Relaxed structures from a DFT study of As on Ga's site at the extrinsic stacking fault on (0001) in GaN (P63mc)

They can include metastable forms and reference structures, such as a clean host or a free molecule. Learned potentials proposed many of the starting structures, and made any amorphous part.

A guest at one site (AsGa131N132), relaxed in r2SCAN:
264
Lattice="9.551 -5.5143 0 0 11.0286 0 0 0 28.5262" pbc="T T T"
N 4.774 -2.746 1.943
N 7.958 -2.746 1.943
N 0.001 0.009 1.946
N 3.183 0.006 1.943
N 6.364 0.013 1.942
N 1.595 2.768 1.943
N 4.779 2.768 1.943
N 7.961 2.768 1.948
N 0.001 5.528 1.938
N 3.188 5.527 1.942
N 6.37 5.521 1.943
N 1.592 8.282 1.948
Ga 6.364 -3.669 2.578
Ga 1.591 -0.908 2.591
Ga 4.776 -0.909 2.588
Ga 7.959 -0.903 2.577
Ga 0.001 1.849 2.582
Ga 3.189 1.845 2.578
Ga 6.369 1.85 2.588
Ga 1.593 4.611 2.577
Ga 4.777 4.606 2.588
Ga 7.962 4.606 2.591
Ga 0.001 7.363 2.59
Ga 3.184 7.364 2.588
N 6.357 -3.669 4.524
N 1.588 -0.902 4.546
N 4.775 -0.904 4.54
N 7.958 -0.892 4.521
N 3.196 1.845 4.524
N 0.001 1.859 4.531
N 6.371 1.857 4.539
N 1.595 4.622 4.521
N 4.778 4.61 4.54
N 7.964 4.612 4.546
N 0.001 7.367 4.542
N 3.182 7.371 4.539
Ga 7.944 -2.731 5.145
Ga 1.609 2.783 5.145
Ga 4.775 -2.743 5.179
Ga 0.001 0.028 5.187
Ga 3.183 0.014 5.182
Ga 6.368 0.017 5.18
Ga 4.777 2.772 5.179
Ga 7.962 2.772 5.184
Ga 0.001 5.525 5.18
Ga 3.185 5.532 5.18
Ga 6.37 5.529 5.182
Ga 1.59 8.286 5.184
N 4.773 -2.739 7.131
N 7.917 -2.717 7.069
N 3.173 0.011 7.143
N 6.361 0.024 7.128
N 1.636 2.797 7.069
N 4.779 2.775 7.131
N 7.965 2.775 7.141
N 0.001 5.523 7.131
N 3.192 5.539 7.128
N 6.38 5.526 7.143
N 1.587 8.29 7.141
N 0.001 0.05 7.153
Ga 0.001 1.951 7.706
Ga 6.374 -3.655 7.761
Ga 1.577 -0.901 7.768
Ga 4.775 -0.901 7.77
Ga 7.955 -0.906 7.783
Ga 3.178 1.86 7.761
Ga 6.365 1.856 7.774
Ga 1.598 4.608 7.783
Ga 4.777 4.613 7.77
Ga 7.976 4.613 7.768
Ga 0.001 7.355 7.777
Ga 3.188 7.37 7.774
N 0.001 2.411 9.492
N 6.384 -3.663 9.72
N 4.749 -0.902 9.726
N 7.892 -0.819 9.73
N 3.168 1.851 9.72
N 6.341 1.867 9.726
N 4.804 4.613 9.726
N 1.66 4.695 9.73
N 0.001 7.343 9.73
N 3.211 7.381 9.726
N 7.994 4.542 9.764
N 1.559 10.056 9.764
Ga 7.956 -2.672 10.333
Ga 1.597 2.842 10.333
Ga 0.001 5.495 10.349
Ga 4.792 -2.739 10.363
As 0.001 0.033 10.402
Ga 3.172 0.019 10.37
Ga 6.324 0.041 10.374
Ga 7.957 2.698 10.386
Ga 4.761 2.776 10.363
Ga 6.381 5.533 10.37
Ga 3.228 5.555 10.374
Ga 1.596 8.212 10.386
N 7.964 -2.785 12.306
N 3.178 -0.022 12.32
N 6.353 -0.02 12.33
N 1.588 2.729 12.306
N 4.772 2.739 12.319
N 7.953 2.711 12.335
N 0.001 5.484 12.317
N 3.2 5.494 12.33
N 6.375 5.492 12.32
N 1.6 8.225 12.335
N 4.781 8.253 12.319
N 0.001 10.911 12.378
Ga 6.372 -1.862 12.96
Ga 1.6 0.898 12.966
Ga 4.771 0.902 12.969
Ga 7.955 0.872 12.97
Ga 0.001 3.647 12.956
Ga 6.366 3.65 12.963
Ga 3.18 3.652 12.96
Ga 1.597 6.387 12.97
Ga 4.782 6.416 12.969
Ga 7.953 6.412 12.966
Ga 0.001 9.089 13.01
Ga 3.187 9.164 12.963
N 6.37 -1.863 14.916
N 1.589 0.892 14.914
N 4.773 0.897 14.92
N 7.959 0.888 14.923
N 0.001 3.649 14.914
N 3.183 3.651 14.916
N 6.368 3.653 14.916
N 1.593 6.403 14.923
N 4.78 6.411 14.92
N 7.964 6.407 14.914
N 0.001 9.145 14.949
N 3.185 9.167 14.916
Ga 4.778 -0.943 15.558
Ga 7.961 -0.948 15.563
Ga 0.001 1.815 15.561
Ga 3.183 1.815 15.561
Ga 6.368 1.814 15.56
Ga 1.592 4.566 15.562
Ga 4.775 4.572 15.558
Ga 7.96 4.567 15.563
Ga 0.001 7.31 15.58
Ga 3.184 7.328 15.56
Ga 6.37 7.33 15.561
Ga 1.593 10.082 15.563
N 4.777 -0.939 17.51
N 7.961 -0.942 17.514
N 0.001 1.817 17.512
N 3.183 1.817 17.512
N 6.368 1.818 17.512
N 1.592 4.573 17.514
N 4.776 4.575 17.51
N 7.959 4.575 17.514
N 0.001 7.326 17.526
N 3.185 7.333 17.512
N 6.369 7.332 17.512
N 1.594 10.09 17.514
Ga 7.96 -2.778 18.158
Ga 3.186 -0.02 18.156
Ga 6.369 -0.02 18.156
Ga 1.592 2.736 18.158
Ga 4.776 2.738 18.155
Ga 7.959 2.737 18.159
Ga 0.001 5.489 18.163
Ga 3.184 5.494 18.156
Ga 6.367 5.494 18.156
Ga 1.593 8.251 18.159
Ga 4.777 8.252 18.155
Ga 0.001 11.008 18.157
N 7.96 -2.773 20.107
N 3.185 -0.015 20.106
N 6.368 -0.015 20.106
N 1.593 2.742 20.107
N 4.776 2.743 20.105
N 7.96 2.743 20.108
N 0.001 5.498 20.111
N 3.184 5.5 20.106
N 6.368 5.5 20.106
N 1.593 8.257 20.108
N 4.777 8.257 20.105
N 0.001 11.014 20.106
Ga 4.777 -0.933 20.747
Ga 7.959 -0.934 20.749
Ga 0.001 1.824 20.749
Ga 3.185 1.824 20.747
Ga 6.368 1.824 20.747
Ga 1.594 4.58 20.749
Ga 4.776 4.581 20.747
Ga 7.96 4.581 20.748
Ga 0.001 7.338 20.748
Ga 3.185 7.338 20.747
Ga 6.368 7.338 20.747
Ga 1.593 10.096 20.748
N 4.776 -0.928 22.697
N 7.96 -0.928 22.698
N 0.001 1.83 22.698
N 3.185 1.83 22.697
N 6.368 1.83 22.697
N 1.593 4.586 22.698
N 4.776 4.587 22.697
N 7.96 4.587 22.697
N 0.001 7.344 22.697
N 3.185 7.344 22.697
N 6.368 7.344 22.697
N 1.593 10.101 22.697
Ga 7.96 -2.765 23.339
Ga 3.185 -0.008 23.338
Ga 6.368 -0.008 23.339
Ga 1.593 2.749 23.339
Ga 4.776 2.749 23.338
Ga 7.96 2.749 23.338
Ga 0.001 5.506 23.339
Ga 3.185 5.507 23.339
Ga 6.368 5.506 23.338
Ga 1.593 8.264 23.338
Ga 4.776 8.263 23.338
Ga 0.001 11.021 23.339
N 7.96 -2.76 25.289
N 3.184 -0.002 25.288
N 6.368 -0.002 25.288
N 1.593 2.755 25.289
N 4.776 2.755 25.288
N 7.96 2.755 25.287
N 0.001 5.512 25.288
N 3.185 5.512 25.288
N 6.369 5.512 25.288
N 1.593 8.27 25.287
N 4.776 8.269 25.288
N 0.001 11.026 25.288
Ga 4.776 -0.921 25.929
Ga 7.96 -0.921 25.929
Ga 0.001 1.836 25.93
Ga 3.185 1.836 25.93
Ga 6.369 1.837 25.929
Ga 1.593 4.594 25.929
Ga 4.777 4.594 25.929
Ga 7.96 4.593 25.93
Ga 0.001 7.352 25.929
Ga 3.184 7.351 25.929
Ga 6.368 7.35 25.93
Ga 1.593 10.108 25.93
N 6.367 -3.673 27.88
N 1.592 -0.915 27.879
N 4.776 -0.915 27.878
N 7.959 -0.914 27.878
N 0.001 1.842 27.88
N 3.185 1.841 27.88
N 6.369 1.843 27.879
N 1.594 4.6 27.878
N 4.777 4.599 27.878
N 7.961 4.599 27.879
N 0.001 7.358 27.878
N 3.183 7.357 27.879
Ga 4.775 -2.752 28.52
Ga 7.96 -2.752 28.519
Ga 0.001 0.004 28.522
Ga 3.184 0.003 28.52
Ga 6.367 0.006 28.519
Ga 1.593 2.762 28.519
Ga 4.778 2.762 28.52
Ga 7.961 2.762 28.523
Ga 0.001 5.521 28.517
Ga 3.186 5.52 28.519
Ga 6.369 5.517 28.52
Ga 1.592 8.276 28.523

A guest at one site (AsGa131N132), relaxed in r2SCAN:
264
Lattice="9.551 -5.5143 0 0 11.0286 0 0 0 28.5262" pbc="T T T"
N 7.958 -2.757 1.935
N 3.185 -0.002 1.935
N 6.367 -0.002 1.934
N 1.592 2.757 1.935
N 4.776 2.756 1.933
N 7.958 2.754 1.935
N 0 5.511 1.933
N 3.183 5.513 1.934
N 6.366 5.513 1.935
N 1.592 8.269 1.935
N 4.774 8.27 1.933
N 0 11.027 1.936
Ga 4.777 -0.922 2.572
Ga 7.959 -0.919 2.572
Ga 0 1.839 2.57
Ga 3.185 1.838 2.569
Ga 6.365 1.835 2.572
Ga 1.592 4.596 2.572
Ga 4.773 4.593 2.572
Ga 7.957 4.593 2.57
Ga 0 7.348 2.569
Ga 3.185 7.349 2.572
Ga 6.365 7.352 2.569
Ga 1.593 10.107 2.57
N 4.779 -0.922 4.523
N 7.958 -0.917 4.523
N 0 1.841 4.522
N 3.188 1.839 4.518
N 6.364 1.834 4.523
N 1.592 4.598 4.523
N 4.771 4.592 4.523
N 7.955 4.591 4.522
N 0 7.346 4.518
N 3.187 7.348 4.523
N 6.363 7.353 4.518
N 1.595 10.106 4.522
Ga 0 11.027 5.144
Ga 7.952 -2.755 5.152
Ga 3.191 0.002 5.152
Ga 6.367 -0.002 5.169
Ga 7.959 2.747 5.152
Ga 1.599 2.76 5.152
Ga 4.777 2.757 5.167
Ga 0 5.511 5.167
Ga 3.183 5.513 5.169
Ga 6.36 5.517 5.152
Ga 1.592 8.262 5.152
Ga 4.774 8.271 5.167
N 7.947 -2.754 7.1
N 3.194 0.007 7.1
N 6.367 -0.002 7.122
N 7.961 2.742 7.1
N 1.604 2.76 7.101
N 4.78 2.758 7.12
N 0 5.508 7.12
N 3.183 5.513 7.122
N 6.356 5.521 7.1
N 1.59 8.256 7.1
N 4.771 8.272 7.12
N 0 11.027 7.095
Ga 0 1.851 7.696
Ga 7.945 4.586 7.695
Ga 1.605 10.1 7.695
Ga 4.775 -0.919 7.763
Ga 7.958 -0.922 7.763
Ga 3.186 1.838 7.755
Ga 6.369 1.836 7.763
Ga 1.593 4.592 7.763
Ga 4.776 4.595 7.763
Ga 0 7.347 7.755
Ga 3.182 7.351 7.763
Ga 6.364 7.352 7.755
N 0 1.884 9.635
N 7.915 4.569 9.634
N 1.635 10.083 9.634
N 4.777 -0.919 9.717
N 7.957 -0.92 9.717
N 3.185 1.837 9.71
N 6.368 1.834 9.717
N 1.593 4.594 9.717
N 4.773 4.595 9.717
N 0 7.349 9.71
N 3.183 7.349 9.717
N 6.366 7.352 9.71
Ga 7.945 -2.753 10.364
Ga 3.196 0.007 10.363
Ga 6.367 -0.002 10.365
Ga 7.96 2.741 10.363
Ga 1.605 2.762 10.363
Ga 4.779 2.758 10.361
Ga 0 5.509 10.361
Ga 3.183 5.513 10.365
Ga 6.355 5.521 10.363
Ga 1.59 8.255 10.363
Ga 4.772 8.272 10.361
As 0 11.026 10.372
N 7.958 -2.767 12.316
N 3.176 0.004 12.316
N 6.367 -0.001 12.317
N 1.593 2.747 12.316
N 4.779 2.758 12.313
N 7.967 2.76 12.316
N 0 5.509 12.313
N 3.183 5.513 12.317
N 6.374 5.518 12.316
N 1.583 8.274 12.316
N 4.771 8.272 12.313
N 0 0 12.718
Ga 6.365 -1.84 12.964
Ga 1.604 0.925 13.042
Ga 4.775 0.92 12.964
Ga 7.961 0.917 12.964
Ga 0 3.668 12.963
Ga 3.186 3.674 12.964
Ga 6.374 3.679 12.963
Ga 1.589 6.431 12.964
Ga 4.775 6.435 12.964
Ga 7.946 6.439 13.042
Ga 0 9.175 13.041
Ga 3.177 9.193 12.963
N 6.358 -1.836 14.917
N 4.782 0.924 14.917
N 7.961 0.909 14.917
N 0 3.667 14.916
N 3.192 3.678 14.917
N 6.373 3.679 14.916
N 1.59 6.423 14.917
N 4.768 6.438 14.917
N 3.177 9.193 14.916
N 1.627 0.938 14.993
N 7.923 6.453 14.993
N 0 9.148 14.993
Ga 4.769 -0.914 15.559
Ga 7.957 -0.929 15.559
Ga 0 1.831 15.58
Ga 6.375 1.839 15.559
Ga 3.207 1.85 15.593
Ga 1.594 4.586 15.559
Ga 4.781 4.6 15.559
Ga 7.964 4.597 15.58
Ga 0 7.324 15.593
Ga 3.175 7.353 15.559
Ga 6.344 7.365 15.593
Ga 1.586 10.111 15.58
N 4.772 -0.917 17.513
N 7.957 -0.925 17.513
N 0 1.839 17.533
N 3.198 1.845 17.54
N 6.371 1.838 17.513
N 1.593 4.59 17.513
N 4.778 4.597 17.513
N 7.957 4.593 17.533
N 0 7.334 17.54
N 3.179 7.352 17.513
N 6.352 7.359 17.54
N 1.594 10.107 17.533
Ga 7.955 -2.76 18.165
Ga 3.184 0.002 18.165
Ga 6.367 -0.001 18.155
Ga 1.595 2.755 18.165
Ga 4.786 2.762 18.167
Ga 7.962 2.753 18.165
Ga 0 5.5 18.167
Ga 3.183 5.513 18.155
Ga 6.366 5.517 18.165
Ga 1.589 8.268 18.165
Ga 4.764 8.277 18.167
Ga 0 11.027 18.168
N 7.957 -2.758 20.115
N 3.184 0 20.115
N 6.367 -0.001 20.108
N 1.593 2.756 20.115
N 4.78 2.759 20.116
N 7.959 2.754 20.115
N 0 5.507 20.116
N 3.183 5.513 20.108
N 6.366 5.514 20.115
N 1.591 8.269 20.115
N 4.77 8.273 20.116
N 0 11.027 20.117
Ga 3.186 1.838 20.749
Ga 0 7.348 20.749
Ga 6.364 7.352 20.749
Ga 4.775 -0.918 20.751
Ga 7.957 -0.921 20.751
Ga 0 1.837 20.75
Ga 6.369 1.836 20.751
Ga 1.593 4.593 20.751
Ga 4.775 4.596 20.751
Ga 7.958 4.593 20.75
Ga 3.182 7.35 20.751
Ga 1.592 10.108 20.75
N 4.776 -0.92 22.701
N 7.958 -0.92 22.701
N 0 1.837 22.701
N 3.184 1.837 22.7
N 6.367 1.836 22.701
N 1.592 4.594 22.701
N 4.775 4.594 22.701
N 7.959 4.594 22.701
N 0 7.35 22.7
N 3.183 7.35 22.701
N 6.366 7.351 22.7
N 1.592 10.108 22.701
Ga 7.958 -2.759 23.337
Ga 3.183 -0.001 23.337
Ga 6.367 -0.001 23.338
Ga 1.592 2.755 23.337
Ga 4.775 2.756 23.337
Ga 7.959 2.755 23.337
Ga 0 5.512 23.337
Ga 3.183 5.513 23.338
Ga 6.367 5.513 23.337
Ga 1.591 8.27 23.337
Ga 4.775 8.27 23.337
Ga 0 11.027 23.336
N 7.959 -2.759 25.287
N 3.183 -0.001 25.287
N 6.367 -0.002 25.288
N 1.592 2.755 25.287
N 4.775 2.756 25.287
N 7.959 2.756 25.287
N 0 5.513 25.287
N 3.183 5.513 25.288
N 6.367 5.513 25.287
N 1.591 8.27 25.287
N 4.775 8.27 25.287
N 0 11.027 25.287
Ga 4.775 -0.92 25.923
Ga 7.959 -0.921 25.923
Ga 0 1.836 25.924
Ga 3.183 1.837 25.924
Ga 6.367 1.837 25.923
Ga 1.591 4.593 25.923
Ga 4.775 4.594 25.923
Ga 7.959 4.594 25.924
Ga 0 7.351 25.924
Ga 3.183 7.351 25.923
Ga 6.367 7.351 25.924
Ga 1.591 10.108 25.924
N 4.775 -0.92 27.873
N 7.959 -0.921 27.873
N 0 1.837 27.875
N 3.183 1.837 27.874
N 6.367 1.836 27.873
N 1.592 4.594 27.873
N 4.775 4.594 27.873
N 7.959 4.594 27.875
N 0 7.351 27.874
N 3.183 7.351 27.873
N 6.367 7.351 27.874
N 1.592 10.108 27.875
Ga 7.959 -2.758 28.511
Ga 3.184 -0.002 28.511
Ga 6.367 -0.002 28.51
Ga 1.592 2.756 28.511
Ga 4.776 2.756 28.509
Ga 7.959 2.755 28.511
Ga 0 5.512 28.509
Ga 3.183 5.513 28.51
Ga 6.367 5.513 28.511
Ga 1.592 8.269 28.511
Ga 4.775 8.27 28.509
Ga 0 11.027 28.511

A guest at one site (AsGa131N132), relaxed in r2SCAN:
264
Lattice="9.551 -5.5143 0 0 11.0286 0 0 0 28.5262" pbc="T T T"
Ga 4.783 -2.754 -0.001
Ga 3.191 0.003 -0.002
Ga 6.375 0.004 -0.001
Ga 1.599 2.761 -0.002
Ga 4.784 2.761 -0.001
Ga 7.966 2.761 -0.002
Ga 0.007 5.519 -0.001
Ga 3.192 5.518 -0.001
Ga 6.375 5.517 -0.002
N 4.778 -2.756 1.948
N 7.962 -2.756 1.947
N 0.002 0.001 1.947
N 3.186 0.001 1.947
N 6.37 0.001 1.948
N 1.594 2.758 1.947
N 4.779 2.758 1.948
N 7.962 2.758 1.947
N 0.003 5.515 1.948
N 3.187 5.515 1.948
N 6.37 5.515 1.947
N 1.594 8.272 1.947
Ga 6.37 -3.676 2.588
Ga 1.594 -0.919 2.587
Ga 4.778 -0.918 2.588
Ga 7.961 -0.919 2.588
Ga 0.002 1.839 2.587
Ga 3.186 1.839 2.587
Ga 6.37 1.839 2.588
Ga 1.594 4.596 2.588
Ga 4.778 4.596 2.588
Ga 7.962 4.596 2.588
Ga 0.002 7.353 2.588
Ga 3.186 7.353 2.588
N 9.548 -3.678 4.537
N 4.773 -0.921 4.537
N 7.957 -0.921 4.537
N 3.181 1.836 4.537
N 6.365 1.836 4.538
N 9.549 1.836 4.537
N 1.589 4.593 4.537
N 4.773 4.593 4.538
N 7.957 4.593 4.537
N 3.181 7.35 4.537
N 6.365 7.35 4.537
N 1.589 10.107 4.537
Ga 7.956 -2.759 5.178
Ga 3.181 -0.003 5.176
Ga 6.364 -0.003 5.178
Ga 9.548 -0.003 5.178
Ga 1.588 2.755 5.176
Ga 4.772 2.755 5.177
Ga 7.956 2.755 5.177
Ga 3.18 5.512 5.178
Ga 6.364 5.512 5.177
Ga 9.548 5.512 5.177
Ga 1.589 8.269 5.178
Ga 4.772 8.269 5.178
N 7.951 -2.762 7.127
N 3.176 -0.007 7.126
N 6.36 -0.006 7.127
N 9.543 -0.006 7.127
N 1.582 2.753 7.126
N 4.767 2.752 7.127
N 7.952 2.752 7.127
N 3.175 5.51 7.127
N 6.36 5.51 7.127
N 9.544 5.509 7.127
N 1.585 8.266 7.127
N 4.767 8.267 7.127
Ga 9.542 -3.681 7.767
Ga 4.768 -0.925 7.769
Ga 7.951 -0.924 7.769
Ga 3.173 1.831 7.762
Ga 6.359 1.832 7.766
Ga 9.544 1.832 7.767
Ga 1.584 4.59 7.769
Ga 4.767 4.59 7.766
Ga 7.951 4.59 7.766
Ga 3.176 7.347 7.769
Ga 6.359 7.348 7.767
Ga 1.583 10.103 7.767
N 9.536 -3.684 9.717
N 4.764 -0.927 9.72
N 7.947 -0.926 9.72
N 3.164 1.826 9.71
N 6.354 1.829 9.715
N 9.54 1.829 9.717
N 1.58 4.588 9.72
N 4.762 4.587 9.715
N 7.946 4.587 9.716
N 3.173 7.345 9.72
N 6.355 7.347 9.716
N 1.578 10.1 9.717
Ga 4.754 2.744 10.341
Ga 7.946 -2.764 10.357
Ga 3.169 -0.01 10.355
Ga 6.355 -0.007 10.359
Ga 9.539 -0.008 10.36
Ga 1.577 2.748 10.355
Ga 7.948 2.747 10.352
Ga 3.172 5.506 10.359
Ga 6.354 5.508 10.352
Ga 9.537 5.506 10.355
Ga 1.579 8.262 10.357
Ga 4.764 8.264 10.36
N 7.942 -2.766 12.31
N 3.164 -0.014 12.307
N 6.352 -0.009 12.313
N 9.535 -0.009 12.314
N 1.57 2.746 12.307
N 4.739 2.735 12.284
N 7.943 2.745 12.302
N 3.169 5.504 12.313
N 6.35 5.505 12.302
N 9.534 5.504 12.309
N 1.576 8.26 12.31
N 4.761 8.261 12.313
Ga 1.575 0.909 12.945
Ga 4.754 0.906 12.949
Ga 3.163 3.663 12.949
Ga 6.329 3.653 12.912
Ga 9.533 3.665 12.948
Ga 7.941 6.423 12.948
Ga 6.352 -1.847 12.956
Ga 9.533 -1.847 12.951
Ga 7.943 0.912 12.956
Ga 1.577 6.423 12.956
Ga 4.762 6.422 12.956
Ga 3.167 9.178 12.951
N 6.297 3.635 14.833
N 6.353 -1.85 14.91
N 9.532 -1.849 14.908
N 1.578 0.91 14.903
N 4.749 0.898 14.901
N 7.944 0.912 14.912
N 3.153 3.662 14.901
N 9.531 3.67 14.904
N 1.575 6.426 14.91
N 4.762 6.422 14.912
N 7.945 6.418 14.904
N 3.165 9.178 14.908
Ga 9.539 -3.689 15.529
Ga 3.17 1.829 15.549
Ga 6.338 1.825 15.544
Ga 4.751 4.575 15.545
Ga 7.883 4.551 15.492
Ga 1.575 10.104 15.529
Ga 4.76 -0.933 15.55
Ga 7.943 -0.927 15.552
Ga 9.535 1.835 15.553
Ga 1.572 4.588 15.55
Ga 3.17 7.341 15.552
Ga 6.357 7.339 15.553
N 7.622 4.4 17.34
N 1.651 -0.893 17.51
N 4.78 -0.946 17.504
N 7.961 -0.936 17.508
N 3.186 1.839 17.506
N 6.322 1.767 17.498
N 9.543 1.846 17.51
N 0.052 1.874 17.511
N 1.571 4.611 17.504
N 4.691 4.591 17.498
N 6.371 7.34 17.51
N 3.171 7.361 17.508
Ga 7.902 2.718 18.122
Ga 4.78 2.759 18.14
Ga 6.305 5.483 18.122
Ga 7.956 -2.763 18.162
Ga 3.237 0.017 18.166
Ga 6.362 -0.035 18.152
Ga 9.54 0.005 18.154
Ga 1.634 2.793 18.166
Ga 3.151 5.526 18.152
As 9.534 5.503 18.17
Ga 1.586 8.271 18.162
Ga 4.775 8.258 18.154
N 4.793 -2.753 20.107
N 7.982 -2.753 20.111
N 3.218 0.011 20.114
N 6.387 0.003 20.107
N 1.619 2.781 20.114
N 4.792 2.766 20.099
N 7.974 2.772 20.087
N 0.013 5.527 20.107
N 3.197 5.529 20.107
N 6.388 5.519 20.088
N 1.608 8.289 20.111
N 0.079 0.046 20.225
Ga 6.386 -3.677 20.743
Ga 6.384 1.848 20.739
Ga 4.793 4.604 20.74
Ga 7.978 4.605 20.743
Ga 0.009 7.368 20.743
Ga 1.654 -0.917 20.79
Ga 4.804 -0.916 20.755
Ga 7.975 -0.909 20.751
Ga 0.033 1.89 20.79
Ga 3.207 1.851 20.756
Ga 1.609 4.618 20.755
Ga 3.201 7.361 20.751
N 6.385 -3.669 22.697
N 1.624 -0.917 22.729
N 4.796 -0.912 22.704
N 7.975 -0.909 22.701
N 3.201 1.847 22.705
N 6.384 1.848 22.694
N 0.019 1.864 22.73
N 1.609 4.608 22.704
N 4.793 4.604 22.694
N 7.977 4.605 22.695
N 0.016 7.363 22.696
N 3.2 7.361 22.701
Ga 4.793 -2.751 23.342
Ga 0.021 0.011 23.336
Ga 6.385 0.011 23.341
Ga 4.795 2.768 23.339
Ga 7.975 2.767 23.339
Ga 0.015 5.525 23.342
Ga 3.203 5.524 23.341
Ga 6.384 5.522 23.339
Ga 7.969 -2.744 23.352
Ga 3.21 0.011 23.356
Ga 1.615 2.774 23.356
Ga 1.609 8.273 23.352
N 4.788 -2.751 25.293
N 7.969 -2.749 25.299
N 0.013 0.007 25.29
N 3.2 0.009 25.302
N 6.381 0.008 25.292
N 1.608 2.766 25.302
N 4.79 2.765 25.29
N 7.972 2.764 25.289
N 0.012 5.521 25.293
N 3.198 5.521 25.292
N 6.38 5.521 25.289
N 1.604 8.275 25.299
Ga 6.378 -3.671 25.935
Ga 1.604 -0.912 25.932
Ga 4.791 -0.913 25.936
Ga 7.971 -0.911 25.936
Ga 0.012 1.845 25.932
Ga 3.199 1.847 25.939
Ga 6.38 1.846 25.933
Ga 1.605 4.605 25.936
Ga 4.789 4.602 25.933
Ga 7.973 4.602 25.931
Ga 0.01 7.358 25.935
Ga 3.197 7.358 25.936
N 6.375 -3.673 27.884
N 1.6 -0.915 27.883
N 4.785 -0.916 27.885
N 7.967 -0.914 27.885
N 0.008 1.842 27.883
N 3.193 1.843 27.887
N 6.375 1.842 27.883
N 1.6 4.601 27.885
N 4.784 4.599 27.883
N 7.967 4.599 27.881
N 0.007 7.356 27.884
N 3.192 7.356 27.885
Ga 7.967 -2.754 28.523
Ga 0.007 0.004 28.523
Ga 1.599 8.275 28.523
